Relaxed crystal structures

Sc3AlO6 (R-3), relaxed in r2SCAN+rVV10:
{"group": "R-3", "cell": {"a": 8.666, "c": 10.071}, "sites": [["Sc", "18f", 0.0423, 0.268, 0.2048], ["Al", "3a", 0, 0, 0], ["Al", "3b", 0, 0, 0.5], ["O", "18f", 0.027, 0.1847, 0.8844], ["O", "18f", 0.0259, 0.2018, 0.4009]]}

Sm3AlO6 (Cmc21), relaxed in r2SCAN+rVV10:
{"group": "Cmc2_1", "cell": {"a": 9.009, "b": 11.281, "c": 5.468}, "sites": [["Sm", "8b", 0.1919, 0.1063, 0.42], ["Sm", "4a", 0, 0.3954, 0.3768], ["Al", "4a", 0, 0.1934, 0.9565], ["O", "8b", 0.3403, -0.0134, 0.6504], ["O", "8b", 0.1513, 0.2594, 0.1149], ["O", "4a", 0, 0.0458, 0.0747], ["O", "4a", 0, 0.2144, 0.6365]]}

La2InAlO6 (Cmc21), relaxed in r2SCAN+rVV10:
{"group": "Cmc2_1", "cell": {"a": 9.283, "b": 11.282, "c": 5.466}, "sites": [["La", "8b", 0.192, 0.109, 0.42], ["In", "4a", 0, 0.4114, 0.3447], ["Al", "4a", 0, 0.2042, 0.9678], ["O", "8b", 0.3507, -0.0298, 0.6179], ["O", "8b", 0.1401, 0.2747, 0.1393], ["O", "4a", 0, 0.0562, 0.0798], ["O", "4a", 0, 0.2144, 0.6503]]}

Ba2AlTaO6 (Fm-3m), relaxed in r2SCAN+rVV10:
{"group": "Fm-3m", "cell": {"a": 7.951}, "sites": [["Ba", "8c", 0.25, 0.25, 0.25], ["Al", "4a", 0, 0, 0], ["Ta", "4b", 0.5, 0.5, 0.5], ["O", "24e", 0.2477, 0, 0]]}

La2YAlO6 (Cmc21), relaxed in r2SCAN+rVV10:
{"group": "Cmc2_1", "cell": {"a": 9.288, "b": 11.422, "c": 5.495}, "sites": [["La", "8b", 0.1934, 0.1082, 0.42], ["Y", "4a", 0, 0.4016, 0.3743], ["Al", "4a", 0, 0.2015, 0.96], ["O", "8b", 0.3484, -0.0172, 0.6465], ["O", "8b", 0.1436, 0.2663, 0.1278], ["O", "4a", 0, 0.0531, 0.0589], ["O", "4a", 0, 0.2257, 0.6429]]}

Y2ScAlO6 (Cmc21), relaxed in r2SCAN+rVV10:
{"group": "Cmc2_1", "cell": {"a": 8.715, "b": 10.75, "c": 5.229}, "sites": [["Y", "8b", 0.1926, 0.1072, 0.42], ["Sc", "4a", 0, 0.4067, 0.3631], ["Al", "4a", 0, 0.2016, 0.9595], ["O", "8b", 0.3481, -0.0227, 0.636], ["O", "8b", 0.1503, 0.2702, 0.1378], ["O", "4a", 0, 0.0471, 0.082], ["O", "4a", 0, 0.2192, 0.6272]]}

Sm3AlO6 (P21/c), relaxed in r2SCAN+rVV10:
{"group": "P2_1/n", "cell": {"a": 5.506, "b": 5.78, "c": 8.03, "beta": 89}, "sites": [["Al", "2a", 0, 0, 0], ["Sm", "2d", 0, 0, 0.5], ["Sm", "4e", 0.5202, 0.9419, 0.2489], ["O", "4e", 0.1215, 0.0512, 0.2258], ["O", "4e", 0.7206, 0.1774, 0.0582], ["O", "4e", 0.1709, 0.2818, 0.9302]]}

Sm3AlO6 (R-3), relaxed in r2SCAN+rVV10:
{"group": "R-3", "cell": {"a": 9.468, "c": 10.707}, "sites": [["Sm", "18f", 0.0414, 0.2684, 0.2011], ["Al", "3a", 0, 0, 0], ["Al", "3b", 0, 0, 0.5], ["O", "18f", 0.027, 0.179, 0.8941], ["O", "18f", 0.0286, 0.192, 0.4039]]}
